Relaxed point defects in HfZrO4 (P-1)

Each is one defect in a periodic cell, named by the atoms that it adds and removes. Nearby atoms may have rearranged, and its site needn't be the most stable one. Unless it was free, the lattice is the bulk crystal's, which may come from another functional.

Sb in place of one Zr atom (Hf12O48SbZr11, charge +1), loosely relaxed in r2SCAN:
72
Lattice="-6.0074 5.1989 -5.2187 -6.0429 -5.2098 -5.2148 -3.3508 0.0227 10.4947" pbc="T T T"
O -8.57 -0.859 -6.997
Sb -10.249 0.189 -6.788
Hf -7.371 -2.401 -6.287
Hf -7.356 2.787 -6.318
O -9.126 1.661 -6.031
O -10.891 -1.176 -5.382
O -6.282 -3.921 -5.066
O -11.39 1.281 -5.078
O -6.258 1.271 -5.113
O -8.117 -1.732 -4.406
O -8.118 3.435 -4.437
Hf -9.822 -2.815 -4.107
Hf -9.846 2.379 -4.102
Zr -12.064 -0.194 -3.667
Zr -6.927 -0.213 -3.694
O -8.653 0.884 -3.4
O -10.479 -1.35 -2.719
O -5.357 -1.375 -2.714
O -5.245 3.905 -2.695
O -10.965 1.366 -2.457
O -5.82 1.39 -2.493
O -5.776 -3.912 -2.406
O -7.643 -0.867 -1.77
O -2.523 -0.899 -1.794
O -7.628 4.308 -1.81
O -12.777 -0.869 -1.747
Zr -9.367 0.231 -1.49
Zr -4.24 0.226 -1.508
Zr -14.503 0.225 -1.449
Hf -6.463 2.821 -1.065
Hf -6.483 -2.373 -1.04
O -8.191 -3.469 -0.765
O -3.043 1.74 -0.795
O -8.173 1.751 -0.773
O -10.027 -1.272 -0.085
O -4.91 -1.259 -0.09
O -5.358 1.321 0.137
O -10.494 1.288 0.158
O -7.226 -1.733 0.843
O -7.167 3.469 0.828
O -12.349 -1.722 0.855
Hf -8.949 -2.812 1.13
Hf -8.914 2.404 1.124
Zr -11.132 -0.21 1.537
Zr -0.927 -0.24 1.507
Zr -6.027 -0.203 1.55
O -7.759 0.888 1.837
O -2.61 0.897 1.814
O -7.785 -4.315 1.851
O -12.899 0.874 1.904
O -9.624 -1.343 2.546
O -4.444 -1.345 2.525
O -9.558 3.85 2.553
O -10.084 -3.842 2.8
O -10.07 1.362 2.767
O -4.919 1.362 2.76
O -6.759 -0.872 3.463
Zr -3.348 0.23 3.739
Zr -8.478 0.235 3.756
Hf -5.581 -2.371 4.178
Hf -5.559 2.831 4.165
O -7.294 -3.466 4.494
O -7.28 1.753 4.465
O -4.002 -1.265 5.149
O -9.139 -1.268 5.162
O -9.146 3.931 5.168
O -4.473 1.294 5.381
O -6.327 -1.73 6.08
Hf -8.015 2.403 6.345
Hf -8.049 -2.777 6.362
Zr -5.131 -0.205 6.79
O -6.869 0.888 7.071

Sb in place of one Zr atom (Hf12O48SbZr11, charge -1), loosely relaxed in r2SCAN:
72
Lattice="-6.0074 5.1989 -5.2187 -6.0429 -5.2098 -5.2148 -3.3508 0.0227 10.4947" pbc="T T T"
O -8.387 -0.86 -7.033
Sb -10.129 0.205 -6.778
Hf -7.354 -2.432 -6.297
Hf -7.342 2.825 -6.298
O -9.059 1.797 -6.004
O -11.009 -1.409 -5.175
O -6.281 -3.954 -5.15
O -6.263 1.258 -5.107
O -11.482 1.37 -4.957
O -8.12 -1.761 -4.402
O -8.106 3.469 -4.405
Hf -9.86 -2.819 -4.104
Hf -9.833 2.383 -4.11
Zr -12.041 -0.226 -3.679
Zr -6.922 -0.241 -3.684
O -8.654 0.86 -3.41
O -5.415 3.74 -2.772
O -10.448 -1.361 -2.653
O -5.298 -1.343 -2.717
O -5.957 -3.764 -2.598
O -5.834 1.305 -2.47
O -10.938 1.343 -2.422
O -12.775 -0.878 -1.754
O -7.631 -0.891 -1.777
O -2.493 -0.855 -1.791
O -7.635 4.333 -1.762
Zr -14.508 0.22 -1.482
Zr -9.358 0.213 -1.483
Zr -4.249 0.211 -1.498
Hf -6.454 -2.419 -1.07
Hf -6.459 2.817 -1.058
O -8.208 -3.459 -0.788
O -8.175 1.734 -0.774
O -3.065 1.767 -0.817
O -10.036 -1.279 -0.069
O -4.898 -1.28 -0.097
O -5.377 1.237 0.132
O -10.495 1.28 0.154
O -7.253 -1.707 0.818
O -7.278 3.505 0.828
O -12.364 -1.733 0.864
Hf -8.934 -2.821 1.114
Hf -8.933 2.4 1.119
Zr -11.118 -0.227 1.533
Zr -6.04 -0.229 1.533
Zr -0.895 -0.224 1.531
O -7.79 -4.33 1.832
O -2.668 0.833 1.793
O -12.862 0.903 1.808
O -7.764 0.887 1.831
O -9.518 -1.358 2.524
O -4.463 -1.36 2.521
O -9.57 3.863 2.528
O -10.096 -3.838 2.758
O -10.063 1.374 2.773
O -4.954 1.365 2.756
O -6.755 -0.868 3.467
Zr -8.488 0.225 3.742
Zr -3.349 0.225 3.72
Hf -5.589 -2.384 4.174
Hf -5.568 2.821 4.174
O -7.315 -3.451 4.449
O -7.292 1.747 4.447
O -4.027 -1.272 5.133
O -9.118 3.936 5.138
O -9.145 -1.277 5.165
O -4.482 1.287 5.363
O -6.342 -1.726 6.07
Hf -8.082 -2.799 6.349
Hf -8.051 2.379 6.35
Zr -5.149 -0.211 6.773
O -6.871 0.891 7.062

Sb in place of one Zr atom (Hf12O48SbZr11, atomic moments summing to 0.9 μB), loosely relaxed in r2SCAN:
72
Lattice="-6.0074 5.1989 -5.2187 -6.0429 -5.2098 -5.2148 -3.3508 0.0227 10.4947" pbc="T T T"
O -8.484 -0.869 -7.023
Sb -10.191 0.198 -6.795
Hf -7.36 -2.416 -6.289
Hf -7.348 2.81 -6.306
O -9.091 1.743 -6.015
O -10.944 -1.301 -5.273
O -6.28 -3.932 -5.105
O -6.257 1.269 -5.105
O -11.444 1.337 -5.006
O -8.116 -1.742 -4.402
O -8.108 3.457 -4.417
Hf -9.842 -2.811 -4.106
Hf -9.839 2.385 -4.102
Zr -12.049 -0.208 -3.671
Zr -6.924 -0.223 -3.687
O -8.651 0.878 -3.401
O -10.463 -1.353 -2.683
O -5.326 -1.35 -2.714
O -5.315 3.829 -2.728
O -5.855 -3.832 -2.506
O -5.824 1.355 -2.479
O -10.949 1.357 -2.434
O -7.636 -0.878 -1.774
O -2.506 -0.873 -1.791
O -7.628 4.324 -1.784
O -12.775 -0.871 -1.748
Zr -14.503 0.225 -1.461
Zr -9.359 0.226 -1.484
Zr -4.242 0.225 -1.501
Hf -6.463 -2.392 -1.052
Hf -6.457 2.823 -1.058
O -8.195 -3.463 -0.772
O -8.171 1.743 -0.768
O -3.05 1.753 -0.801
O -10.028 -1.273 -0.076
O -4.902 -1.263 -0.092
O -5.367 1.283 0.139
O -10.493 1.287 0.16
O -7.24 -1.713 0.832
O -7.218 3.486 0.834
O -12.354 -1.723 0.857
Hf -8.937 -2.815 1.124
Hf -8.922 2.405 1.126
Zr -11.117 -0.22 1.534
Zr -6.033 -0.212 1.543
Zr -0.908 -0.227 1.521
O -7.783 -4.319 1.846
O -7.76 0.892 1.839
O -2.633 0.873 1.808
O -12.878 0.888 1.856
O -9.572 -1.349 2.538
O -4.452 -1.348 2.525
O -9.561 3.859 2.542
O -10.087 -3.838 2.782
O -10.067 1.368 2.775
O -4.934 1.366 2.76
O -6.756 -0.869 3.467
Zr -3.345 0.233 3.732
Zr -8.48 0.234 3.752
Hf -5.583 -2.374 4.179
Hf -5.562 2.829 4.171
O -7.302 -3.456 4.477
O -7.284 1.752 4.459
O -4.012 -1.266 5.143
O -9.142 -1.269 5.165
O -9.13 3.937 5.157
O -4.474 1.294 5.375
O -6.332 -1.726 6.079
Hf -8.065 -2.782 6.358
Hf -8.03 2.396 6.352
Zr -5.139 -0.204 6.785
O -6.866 0.895 7.069

Sb in place of one Zr atom (Hf12O48SbZr11, charge +1), loosely relaxed in HSE06:
72
Lattice="-6.0074 5.1989 -5.2187 -6.0429 -5.2098 -5.2148 -3.3508 0.0227 10.4947" pbc="T T T"
O -8.585 -0.931 -7.071
Sb -10.215 0.142 -6.862
Hf -7.361 -2.404 -6.289
Hf -7.377 2.776 -6.325
O -9.166 1.582 -6.003
O -10.918 -1.072 -5.443
O -6.251 1.262 -5.104
O -6.261 -3.929 -5.034
O -11.485 1.413 -4.929
O -8.155 3.46 -4.49
O -8.133 -1.695 -4.447
Hf -9.795 -2.829 -4.088
Hf -9.868 2.369 -4.079
Zr -12.07 -0.155 -3.667
Zr -6.932 -0.225 -3.684
O -8.625 0.92 -3.364
O -10.5 -1.345 -2.752
O -5.375 -1.389 -2.72
O -5.254 3.899 -2.748
O -5.798 1.38 -2.478
O -10.931 1.35 -2.407
O -5.728 -3.95 -2.34
O -7.659 4.257 -1.865
O -12.804 -0.894 -1.775
O -7.664 -0.906 -1.804
O -2.559 -0.947 -1.835
Zr -9.341 0.229 -1.485
Zr -4.233 0.237 -1.504
Zr -14.5 0.221 -1.443
Hf -6.467 2.832 -1.065
Hf -6.466 -2.383 -1.007
O -3.01 1.697 -0.754
O -8.17 -3.507 -0.73
O -8.141 1.719 -0.736
O -10.042 -1.278 -0.11
O -4.928 -1.216 -0.09
O -10.461 1.292 0.176
O -5.338 1.367 0.153
O -12.362 -1.699 0.81
O -7.278 -1.655 0.811
O -7.175 3.524 0.788
Hf -8.946 -2.818 1.126
Hf -8.9 2.409 1.125
Zr -0.938 -0.268 1.494
Zr -11.111 -0.224 1.512
Zr -6.035 -0.194 1.553
O -7.778 -4.279 1.899
O -12.864 0.881 1.882
O -7.729 0.941 1.88
O -2.572 0.932 1.854
O -9.63 -1.349 2.535
O -4.469 -1.341 2.52
O -9.579 3.849 2.545
O -10.075 -3.857 2.82
O -10.065 1.342 2.781
O -4.89 1.347 2.776
O -6.78 -0.897 3.433
Zr -3.339 0.231 3.748
Zr -8.476 0.237 3.757
Hf -5.567 2.836 4.149
Hf -5.582 -2.364 4.18
O -7.28 -3.49 4.514
O -7.263 1.717 4.488
O -4.01 -1.264 5.141
O -9.176 3.917 5.146
O -9.143 -1.275 5.151
O -4.461 1.292 5.394
O -6.341 -1.7 6.048
Hf -8.007 2.387 6.334
Hf -8.037 -2.777 6.36
Zr -5.13 -0.209 6.791
O -6.841 0.914 7.101

Sb in place of one Zr atom (Hf12O48SbZr11, atomic moments summing to 0.9 μB), loosely relaxed in HSE06:
72
Lattice="-6.0074 5.1989 -5.2187 -6.0429 -5.2098 -5.2148 -3.3508 0.0227 10.4947" pbc="T T T"
O -8.497 -0.879 -7.034
Sb -10.185 0.198 -6.807
Hf -7.361 -2.418 -6.288
Hf -7.349 2.809 -6.307
O -9.09 1.728 -6.007
O -10.95 -1.3 -5.273
O -6.274 -3.935 -5.101
O -6.249 1.268 -5.1
O -11.443 1.342 -4.994
O -8.118 -1.736 -4.414
O -8.113 3.464 -4.43
Hf -9.84 -2.807 -4.105
Hf -9.839 2.384 -4.1
Zr -12.048 -0.208 -3.664
Zr -6.927 -0.224 -3.682
O -8.642 0.886 -3.393
O -10.471 -1.35 -2.684
O -5.336 -1.346 -2.719
O -5.323 3.834 -2.735
O -5.842 -3.835 -2.502
O -5.815 1.352 -2.476
O -10.939 1.354 -2.428
O -12.785 -0.879 -1.757
O -7.644 -0.885 -1.784
O -2.515 -0.882 -1.801
O -7.637 4.316 -1.795
Zr -14.501 0.226 -1.468
Zr -9.356 0.228 -1.49
Zr -4.241 0.225 -1.508
Hf -6.464 -2.395 -1.052
Hf -6.454 2.826 -1.059
O -8.192 -3.472 -0.761
O -8.166 1.736 -0.756
O -3.046 1.743 -0.789
O -10.036 -1.271 -0.08
O -4.91 -1.261 -0.097
O -5.358 1.281 0.144
O -10.485 1.285 0.165
O -12.355 -1.714 0.846
O -7.246 -1.703 0.82
O -7.222 3.496 0.822
Hf -8.936 -2.817 1.125
Hf -8.919 2.405 1.127
Zr -11.116 -0.22 1.538
Zr -6.034 -0.214 1.549
Zr -0.909 -0.228 1.528
O -7.75 0.899 1.85
O -2.624 0.881 1.816
O -7.775 -4.311 1.856
O -12.872 0.893 1.867
O -9.583 -1.346 2.535
O -4.463 -1.346 2.522
O -9.57 3.862 2.539
O -10.078 -3.841 2.786
O -10.058 1.365 2.778
O -4.925 1.363 2.763
O -6.766 -0.877 3.458
Zr -8.479 0.238 3.748
Zr -3.344 0.233 3.725
Hf -5.586 -2.375 4.179
Hf -5.564 2.83 4.169
O -7.298 -3.466 4.489
O -7.279 1.744 4.471
O -4.021 -1.264 5.138
O -9.148 -1.267 5.16
O -9.139 3.94 5.151
O -4.467 1.291 5.378
O -6.336 -1.718 6.069
Hf -8.066 -2.781 6.357
Hf -8.028 2.398 6.355
Zr -5.14 -0.206 6.79
O -6.858 0.902 7.078

Sb in place of one Zr atom (Hf12O48SbZr11, charge -1), loosely relaxed in HSE06:
72
Lattice="-6.0074 5.1989 -5.2187 -6.0429 -5.2098 -5.2148 -3.3508 0.0227 10.4947" pbc="T T T"
O -8.394 -0.868 -7.048
Sb -10.103 0.219 -6.793
Hf -7.355 -2.435 -6.293
Hf -7.337 2.83 -6.3
O -9.05 1.783 -5.997
O -11.028 -1.426 -5.157
O -6.274 -3.954 -5.148
O -6.252 1.258 -5.101
O -11.482 1.377 -4.939
O -8.125 -1.751 -4.416
O -8.112 3.478 -4.424
Hf -9.861 -2.817 -4.106
Hf -9.834 2.384 -4.107
Zr -12.044 -0.23 -3.675
Zr -6.925 -0.241 -3.681
O -8.645 0.872 -3.401
O -5.437 3.731 -2.783
O -10.457 -1.356 -2.651
O -5.308 -1.336 -2.723
O -5.951 -3.758 -2.605
O -5.824 1.3 -2.464
O -10.928 1.341 -2.414
O -12.786 -0.891 -1.765
O -7.641 -0.904 -1.794
O -2.502 -0.869 -1.805
O -7.649 4.324 -1.775
Zr -14.505 0.222 -1.486
Zr -9.354 0.214 -1.489
Zr -4.248 0.21 -1.503
Hf -6.455 -2.423 -1.07
Hf -6.459 2.82 -1.056
O -8.202 -3.474 -0.773
O -8.169 1.721 -0.759
O -3.06 1.755 -0.805
O -10.042 -1.278 -0.074
O -4.904 -1.285 -0.106
O -5.367 1.228 0.137
O -10.487 1.279 0.16
O -7.26 -1.695 0.804
O -7.294 3.522 0.814
O -12.366 -1.72 0.853
Hf -8.93 -2.824 1.114
Hf -8.93 2.401 1.118
Zr -11.109 -0.23 1.53
Zr -6.043 -0.231 1.533
Zr -0.9 -0.224 1.537
O -7.779 -4.316 1.848
O -2.659 0.845 1.808
O -12.848 0.916 1.83
O -7.752 0.9 1.844
O -9.529 -1.354 2.517
O -4.476 -1.358 2.516
O -9.58 3.867 2.524
O -10.086 -3.841 2.762
O -10.051 1.37 2.776
O -4.946 1.363 2.759
O -6.767 -0.883 3.454
Zr -8.483 0.228 3.738
Zr -3.35 0.226 3.717
Hf -5.592 -2.384 4.176
Hf -5.57 2.822 4.175
O -7.305 -3.467 4.469
O -7.284 1.736 4.458
O -4.039 -1.271 5.127
O -9.123 3.939 5.131
O -9.152 -1.277 5.159
O -4.475 1.287 5.37
O -6.348 -1.717 6.06
Hf -8.086 -2.795 6.347
Hf -8.05 2.38 6.353
Zr -5.154 -0.21 6.776
O -6.862 0.901 7.074

As in place of one Hf atom (AsHf11O48Zr12, charge +1), loosely relaxed in r2SCAN:
72
Lattice="-6.0074 5.1989 -5.2187 -6.0429 -5.2098 -5.2148 -3.3508 0.0227 10.4947" pbc="T T T"
O -8.583 -0.858 -7.093
Zr -10.319 0.249 -6.69
Hf -7.381 -2.329 -6.329
Hf -7.352 2.806 -6.29
O -9.053 1.713 -5.999
O -10.94 -1.274 -5.309
O -6.24 1.255 -5.109
O -11.354 1.296 -4.997
O -6.091 -3.789 -4.919
O -8.134 -1.682 -4.483
O -8.099 3.493 -4.43
Hf -9.832 -2.808 -4.099
Hf -9.766 2.379 -4.106
Zr -6.883 -0.274 -3.712
Zr -12.05 -0.217 -3.659
O -8.594 0.871 -3.389
O -5.308 -1.736 -2.937
O -10.456 -1.354 -2.689
O -5.335 3.775 -2.704
O -5.793 1.255 -2.467
O -10.908 1.351 -2.429
O -6.039 -4.117 -2.204
O -7.556 -0.922 -1.82
O -2.517 -0.91 -1.83
O -7.718 4.22 -1.804
O -12.763 -0.847 -1.736
Zr -9.32 0.206 -1.488
Zr -4.185 0.235 -1.474
Zr -14.492 0.212 -1.437
Hf -6.481 -2.483 -1.062
Hf -6.459 2.799 -1.065
O -2.988 1.707 -0.772
O -8.236 -3.473 -0.721
O -8.155 1.697 -0.74
O -4.917 -1.281 -0.172
O -10.04 -1.249 -0.063
O -5.33 1.3 0.147
O -10.511 1.311 0.153
O -12.396 -1.67 0.84
O -7.235 -1.729 0.822
O -7.222 3.5 0.82
Hf -8.926 2.402 1.129
Hf -8.944 -2.795 1.154
Zr -11.195 -0.167 1.529
Zr -6.029 -0.224 1.507
Zr -0.868 -0.2 1.584
O -7.743 0.907 1.832
O -2.6 0.924 1.842
O -13.092 1.103 1.8
O -7.755 -4.279 1.896
O -9.623 -1.31 2.521
O -4.448 -1.344 2.487
O -9.543 3.882 2.545
O -10.071 1.382 2.761
O -4.926 1.366 2.769
O -10.082 -3.846 2.859
O -6.742 -0.869 3.429
Zr -3.349 0.235 3.731
Zr -8.446 0.258 3.723
Hf -5.527 -2.36 4.117
Hf -5.549 2.833 4.181
O -7.308 -3.379 4.507
O -7.274 1.767 4.464
O -9.044 -1.297 5.122
O -4.071 -1.261 5.153
O -9.141 3.982 5.168
O -4.492 1.314 5.421
O -6.423 -1.72 6.028
As -7.927 -2.724 6.143
Hf -8.039 2.394 6.361
Zr -5.138 -0.192 6.801
O -6.849 0.907 7.084

As in place of one Hf atom (AsHf11O48Zr12, charge -1), loosely relaxed in r2SCAN:
72
Lattice="-6.0074 5.1989 -5.2187 -6.0429 -5.2098 -5.2148 -3.3508 0.0227 10.4947" pbc="T T T"
O -8.56 -0.88 -7.051
Zr -10.296 0.228 -6.714
Hf -7.375 -2.398 -6.29
Hf -7.348 2.814 -6.286
O -9.066 1.741 -6.014
O -6.423 -4.036 -5.252
O -10.96 -1.272 -5.32
O -6.261 1.305 -5.089
O -11.362 1.288 -5.03
O -8.153 -1.743 -4.416
O -8.08 3.481 -4.411
Hf -9.852 -2.823 -4.136
Hf -9.78 2.386 -4.108
Zr -6.889 -0.276 -3.693
Zr -12.067 -0.217 -3.666
O -8.626 0.874 -3.394
O -10.501 -1.359 -2.713
O -5.311 3.854 -2.725
O -5.413 -1.254 -2.568
O -10.946 1.352 -2.451
O -5.831 1.385 -2.486
O -5.945 -3.975 -2.332
O -7.731 -0.959 -1.796
O -2.504 -0.867 -1.798
O -7.671 4.28 -1.8
O -12.796 -0.873 -1.75
Zr -14.564 0.217 -1.468
Zr -9.357 0.203 -1.497
Zr -4.272 0.195 -1.502
Hf -6.449 -2.396 -1.074
Hf -6.469 2.826 -1.084
O -8.195 -3.484 -0.753
O -8.176 1.725 -0.766
O -3.102 1.78 -0.829
O -10.05 -1.287 -0.092
O -4.881 -1.281 -0.044
O -5.398 1.27 0.137
O -10.485 1.272 0.155
O -7.233 -1.721 0.823
O -7.227 3.487 0.831
O -12.354 -1.743 0.853
Hf -8.95 -2.808 1.103
Hf -8.926 2.386 1.124
Zr -0.859 -0.162 1.512
Zr -11.145 -0.24 1.559
Zr -6.033 -0.225 1.551
O -12.883 0.902 1.833
O -7.759 0.883 1.83
O -2.64 0.887 1.803
O -7.766 -4.282 1.875
O -4.437 -1.358 2.532
O -9.578 -1.347 2.508
O -9.557 3.87 2.542
O -10.106 -3.827 2.71
O -4.944 1.357 2.75
O -10.067 1.374 2.776
O -6.754 -0.896 3.483
Zr -3.333 0.239 3.718
Zr -8.5 0.239 3.763
Hf -5.509 -2.374 4.137
Hf -5.584 2.824 4.161
O -7.253 -3.495 4.512
O -7.288 1.743 4.458
O -4 -1.264 5.138
O -9.258 -1.167 5.085
O -9.088 3.916 5.162
O -4.489 1.285 5.352
O -6.228 -1.823 6.081
As -7.727 -2.876 6.232
Hf -8.052 2.406 6.369
Zr -5.139 -0.177 6.791
O -6.894 0.847 7.034

As in place of one Hf atom (AsHf11O48Zr12, atomic moments summing to 0.9 μB), loosely relaxed in r2SCAN:
72
Lattice="-6.0074 5.1989 -5.2187 -6.0429 -5.2098 -5.2148 -3.3508 0.0227 10.4947" pbc="T T T"
O -8.567 -0.864 -7.064
Zr -10.316 0.227 -6.703
Hf -7.378 -2.381 -6.3
Hf -7.358 2.803 -6.29
O -9.075 1.732 -6.017
O -10.956 -1.28 -5.317
O -6.292 -3.952 -5.149
O -6.26 1.278 -5.101
O -11.369 1.282 -5.027
O -8.147 -1.729 -4.439
O -8.088 3.476 -4.414
Hf -9.849 -2.825 -4.129
Hf -9.781 2.379 -4.111
Zr -6.885 -0.281 -3.704
Zr -12.066 -0.222 -3.661
O -8.624 0.866 -3.398
O -10.486 -1.36 -2.704
O -5.344 -1.397 -2.684
O -5.323 3.825 -2.718
O -5.825 1.335 -2.483
O -10.94 1.353 -2.448
O -5.962 -3.998 -2.321
O -7.652 -0.924 -1.793
O -2.504 -0.878 -1.805
O -7.68 4.271 -1.794
O -12.784 -0.854 -1.735
Zr -14.551 0.201 -1.461
Zr -9.346 0.203 -1.497
Zr -4.255 0.193 -1.505
Hf -6.457 -2.425 -1.072
Hf -6.47 2.811 -1.078
O -8.181 1.723 -0.762
O -3.063 1.74 -0.816
O -8.206 -3.477 -0.747
O -10.044 -1.273 -0.08
O -4.898 -1.283 -0.084
O -5.379 1.275 0.134
O -10.505 1.285 0.151
O -7.233 -1.728 0.828
O -7.228 3.486 0.831
O -12.371 -1.721 0.853
Hf -8.946 -2.803 1.119
Hf -8.93 2.387 1.125
Zr -11.163 -0.219 1.547
Zr -6.035 -0.225 1.535
Zr -0.867 -0.18 1.536
O -7.762 0.884 1.827
O -2.629 0.895 1.814
O -12.969 0.966 1.808
O -7.766 -4.282 1.888
O -4.438 -1.354 2.517
O -9.599 -1.34 2.515
O -9.555 3.869 2.543
O -10.108 -3.842 2.76
O -10.077 1.372 2.766
O -4.941 1.359 2.754
O -6.749 -0.886 3.468
Zr -8.484 0.241 3.749
Zr -3.339 0.241 3.722
Hf -5.508 -2.367 4.121
Hf -5.575 2.826 4.168
O -7.284 -3.44 4.516
O -7.29 1.755 4.455
O -4.042 -1.261 5.149
O -9.171 -1.224 5.109
O -9.115 3.928 5.163
O -4.488 1.298 5.373
O -6.314 -1.79 6.068
As -7.784 -2.831 6.186
Hf -8.052 2.399 6.361
Zr -5.138 -0.171 6.799
O -6.886 0.86 7.042

As in place of one Hf atom (AsHf11O48Zr12, charge +1), loosely relaxed in HSE06:
72
Lattice="-6.0074 5.1989 -5.2187 -6.0429 -5.2098 -5.2148 -3.3508 0.0227 10.4947" pbc="T T T"
O -8.59 -0.86 -7.11
Zr -10.316 0.249 -6.689
Hf -7.378 -2.321 -6.332
Hf -7.355 2.811 -6.29
O -9.047 1.702 -5.985
O -10.949 -1.273 -5.313
O -6.231 1.257 -5.102
O -11.345 1.296 -4.99
O -6.076 -3.784 -4.901
O -8.14 -1.664 -4.501
O -8.105 3.506 -4.443
Hf -9.825 -2.806 -4.097
Hf -9.759 2.377 -4.105
Zr -6.881 -0.28 -3.713
Zr -12.053 -0.218 -3.656
O -8.582 0.88 -3.376
O -5.325 -1.76 -2.967
O -10.466 -1.351 -2.694
O -5.348 3.768 -2.706
O -5.781 1.243 -2.459
O -10.897 1.348 -2.423
O -6.037 -4.135 -2.185
O -12.775 -0.859 -1.751
O -7.565 -0.938 -1.839
O -2.524 -0.916 -1.841
O -7.729 4.207 -1.816
Zr -9.316 0.208 -1.494
Zr -4.173 0.248 -1.467
Zr -14.491 0.215 -1.443
Hf -6.481 -2.483 -1.062
Hf -6.462 2.799 -1.062
O -2.976 1.704 -0.756
O -8.227 -3.49 -0.709
O -8.148 1.682 -0.725
O -4.924 -1.275 -0.184
O -10.047 -1.248 -0.071
O -10.505 1.313 0.161
O -5.317 1.302 0.157
O -12.399 -1.657 0.827
O -7.241 -1.718 0.806
O -7.23 3.513 0.806
Hf -8.924 2.399 1.13
Hf -8.941 -2.799 1.15
Zr -11.195 -0.167 1.529
Zr -6.033 -0.226 1.509
Zr -0.868 -0.203 1.595
O -7.732 0.919 1.848
O -13.095 1.122 1.808
O -7.744 -4.267 1.909
O -2.589 0.934 1.855
O -9.633 -1.307 2.512
O -4.46 -1.343 2.481
O -9.554 3.887 2.537
O -10.06 1.38 2.766
O -4.913 1.364 2.776
O -10.072 -3.846 2.864
O -6.751 -0.88 3.414
Zr -3.347 0.235 3.726
Zr -8.442 0.258 3.723
Hf -5.533 -2.36 4.119
Hf -5.551 2.834 4.183
O -7.312 -3.38 4.523
O -7.265 1.755 4.478
O -9.051 -1.3 5.108
O -4.086 -1.258 5.148
O -9.151 3.987 5.162
O -4.485 1.312 5.428
O -6.446 -1.711 6.015
As -7.931 -2.728 6.143
Hf -8.033 2.392 6.36
Zr -5.146 -0.196 6.802
O -6.835 0.922 7.102

As in place of one Hf atom (AsHf11O48Zr12, atomic moments summing to 0.9 μB), loosely relaxed in HSE06:
72
Lattice="-6.0074 5.1989 -5.2187 -6.0429 -5.2098 -5.2148 -3.3508 0.0227 10.4947" pbc="T T T"
O -8.58 -0.87 -7.079
Zr -10.321 0.22 -6.695
Hf -7.383 -2.383 -6.294
Hf -7.363 2.803 -6.287
O -9.074 1.721 -6.005
O -10.971 -1.279 -5.318
O -6.306 -3.969 -5.162
O -6.253 1.285 -5.093
O -11.364 1.279 -5.018
O -8.16 -1.721 -4.448
O -8.097 3.487 -4.427
Hf -9.852 -2.825 -4.128
Hf -9.779 2.378 -4.11
Zr -6.89 -0.283 -3.704
Zr -12.076 -0.221 -3.652
O -8.618 0.875 -3.386
O -10.504 -1.356 -2.707
O -5.359 -1.385 -2.681
O -5.335 3.83 -2.722
O -5.817 1.333 -2.476
O -10.933 1.351 -2.441
O -5.954 -4.009 -2.309
O -7.669 -0.939 -1.809
O -2.513 -0.884 -1.816
O -7.694 4.261 -1.805
O -12.799 -0.861 -1.742
Zr -14.565 0.196 -1.466
Zr -9.345 0.203 -1.503
Zr -4.256 0.192 -1.509
Hf -6.457 -2.421 -1.074
Hf -6.478 2.812 -1.079
O -3.07 1.734 -0.803
O -8.198 -3.492 -0.733
O -8.181 1.714 -0.748
O -10.052 -1.273 -0.086
O -4.906 -1.28 -0.086
O -5.379 1.273 0.141
O -10.503 1.285 0.159
O -12.376 -1.708 0.841
O -7.238 -1.716 0.813
O -7.24 3.499 0.821
Hf -8.941 -2.804 1.115
Hf -8.93 2.383 1.128
Zr -6.041 -0.226 1.541
Zr -0.871 -0.177 1.537
Zr -11.152 -0.232 1.554
O -7.756 0.891 1.842
O -2.622 0.907 1.826
O -12.955 0.985 1.826
O -7.757 -4.266 1.911
O -4.45 -1.351 2.515
O -9.606 -1.341 2.508
O -9.565 3.874 2.54
O -10.104 -3.844 2.754
O -10.069 1.369 2.774
O -4.935 1.355 2.759
O -6.761 -0.9 3.463
Zr -3.336 0.244 3.716
Zr -8.488 0.241 3.751
Hf -5.501 -2.364 4.114
Hf -5.581 2.827 4.168
O -7.282 -3.45 4.547
O -7.286 1.743 4.468
O -4.056 -1.257 5.146
O -9.207 -1.205 5.096
O -9.121 3.926 5.16
O -4.481 1.298 5.375
O -6.316 -1.786 6.065
As -7.738 -2.844 6.195
Hf -8.052 2.401 6.364
Zr -5.137 -0.159 6.81
O -6.879 0.867 7.051
